Relaxed surfaces of BaSrAl2Ge2N6 (P21)

Miller indices refer to the conventional cell with roughly a = 5.9 Å, b = 5.3 Å, c = 10.2 Å, beta = 90.2°. A slab's termination, or an adsorbate's site, needn't be the most stable one. Unless it was free, the lattice is the bulk crystal's, which may come from another functional.

A (101) slab (8 Al, 4 Ba, 8 Ge, 24 N and 4 Sr atoms), relaxed in r2SCAN:
48
Lattice="5.3213 0 0 0 11.7301 0 0 0 24.5613" pbc="T T F"
Ba 5.319 3.124 7.743
N 0.703 5.881 7.863
Sr 0.064 9.051 7.941
N 0.728 11.592 7.935
Ge 2.341 5.416 8.359
Ge 2.411 11.232 8.359
N 2.779 3.702 8.565
N 2.896 9.527 8.563
N 3.442 0.799 9.111
N 3.4 6.605 9.223
Al 5.23 0.359 9.541
Al 5.228 6.248 9.516
Al 2.577 2.323 9.799
Al 2.588 8.18 9.825
N 0.768 1.937 10.207
N 0.74 7.867 10.185
N 0.1 4.915 10.796
N 5.316 10.845 10.909
Ge 5.279 3.182 11.33
Sr 2.729 5.215 11.399
Ge 5.249 9.085 11.352
N 3.439 2.686 11.499
N 3.45 8.496 11.517
Ba 2.671 11.159 11.506
N 0.789 8.984 13.044
N 0.778 3.065 13.062
Ba 0.01 6.322 13.055
Sr 0.068 0.535 13.162
Ge 2.619 2.568 13.231
Ge 2.589 8.395 13.209
N 2.655 6.636 13.653
N 2.761 0.836 13.765
N 3.429 3.813 14.354
N 3.4 9.614 14.376
Al 5.249 9.3 14.737
Al 5.237 3.427 14.762
Al 2.57 5.392 15.02
Al 2.567 11.232 15.046
N 0.739 10.876 15.339
N 0.782 4.952 15.451
N 0.118 2.049 15.996
N 0.235 7.953 15.999
Ge 5.002 0.335 16.202
Ge 5.071 6.248 16.202
N 3.388 5.888 16.627
Sr 2.725 8.429 16.62
N 3.364 11.6 16.698
Ba 2.658 2.627 16.818

A (10-1) slab (8 Al, 4 Ba, 8 Ge, 24 N and 4 Sr atoms), relaxed in r2SCAN:
48
Lattice="5.3213 0 0 0 11.7835 0 0 0 24.5043" pbc="T T F"
Ba 0.004 10.016 7.749
N 0.712 1.522 7.931
Sr 0.077 4.054 7.941
N 0.683 7.263 7.851
Al 2.421 1.9 8.341
Al 2.347 7.744 8.341
N 2.874 3.623 8.578
N 2.765 9.468 8.591
N 3.455 0.571 9.093
N 3.403 6.533 9.218
Ge 5.257 1.027 9.511
Ge 5.25 6.894 9.476
Ge 2.614 4.946 9.829
Ge 2.607 10.83 9.807
N 0.75 5.265 10.156
N 0.783 11.216 10.179
N 0.098 8.194 10.756
N 5.314 2.237 10.874
Al 5.217 4.018 11.344
Al 5.25 9.943 11.32
Sr 2.718 7.96 11.39
Ba 2.663 1.975 11.493
N 3.427 4.619 11.483
N 3.426 10.476 11.467
N 0.766 4.135 13.022
Ba 0.002 6.779 13.011
N 0.765 10.061 13.037
Sr 0.058 0.794 13.114
Al 2.556 4.736 13.16
Al 2.589 10.595 13.184
N 2.654 6.517 13.63
N 2.758 0.56 13.748
N 3.411 3.489 14.348
N 3.444 9.322 14.325
Ge 5.275 3.808 14.675
Ge 5.267 9.707 14.698
Ge 2.589 1.86 15.028
Ge 2.596 7.727 14.993
N 0.742 2.221 15.287
N 0.794 8.183 15.411
N 0.213 5.131 15.926
N 0.104 11.069 15.913
Al 5.007 1.01 16.163
Al 5.082 6.854 16.163
Sr 2.737 4.7 16.564
N 3.372 7.232 16.573
N 3.343 1.491 16.653
Ba 2.665 10.522 16.755

A (101) slab (12 Al, 6 Ba, 12 Ge, 36 N and 6 Sr atoms), relaxed in r2SCAN with the first 34 atoms held:
72
Lattice="5.3213 0 0 0 11.7301 0 0 0 29.7038" pbc="T T F"
Ge 5.259 3.188 11.384
Ge 5.244 9.069 11.386
Ba 2.632 11.171 11.375
N 3.43 2.694 11.495
N 3.457 8.474 11.519
N 0.796 9.007 13.042
N 0.769 3.056 13.066
Ge 2.598 2.563 13.177
Ba 5.293 6.31 13.187
Ge 2.583 8.412 13.175
Sr 0.025 0.516 13.321
N 2.711 0.839 13.778
N 2.639 6.695 13.765
N 3.436 3.831 14.244
N 3.42 9.642 14.293
Al 5.212 3.431 14.727
Al 5.233 9.302 14.713
Al 2.551 5.309 14.977
Al 2.573 11.168 14.991
N 0.76 10.828 15.411
N 0.775 4.909 15.459
N 5.3 2.046 15.939
N 0.051 7.901 15.925
Sr 2.685 8.225 16.383
Ge 5.244 0.329 16.529
Ba 2.632 2.43 16.517
Ge 5.259 6.178 16.526
N 3.43 5.684 16.638
N 3.457 11.464 16.661
N 0.796 0.267 18.185
N 0.769 6.046 18.208
Ge 2.598 5.552 18.32
Ba 5.293 9.3 18.329
Ge 2.583 11.401 18.317
Ba 5.304 3.13 7.745
N 0.69 5.882 7.899
N 0.714 11.63 7.931
Sr 0.048 9.081 7.995
Ge 2.404 11.265 8.313
Ge 2.335 5.428 8.372
N 2.78 3.717 8.562
N 2.862 9.557 8.584
N 3.436 0.826 9.083
N 3.399 6.616 9.23
Al 5.22 0.383 9.553
Al 5.223 6.248 9.558
Al 2.563 2.348 9.792
Al 2.58 8.181 9.825
N 0.756 1.963 10.218
N 0.744 7.864 10.213
N 0.072 4.934 10.866
N 5.282 10.831 10.896
Sr 2.713 5.255 11.427
Sr 0.052 3.485 18.277
N 2.733 3.807 18.838
N 2.621 9.64 18.808
N 3.404 0.876 19.491
N 3.416 6.777 19.486
Al 5.24 0.559 19.878
Al 5.223 6.392 19.912
Al 2.562 2.493 20.146
Al 2.56 8.358 20.151
N 0.739 2.125 20.474
N 0.776 7.914 20.62
N 0.119 5.024 21.141
N 0.201 10.913 21.12
Ge 4.995 3.312 21.331
Ge 5.065 9.205 21.391
Sr 2.709 11.39 21.708
N 3.351 2.858 21.805
N 3.375 8.841 21.773
Ba 2.643 5.611 21.959
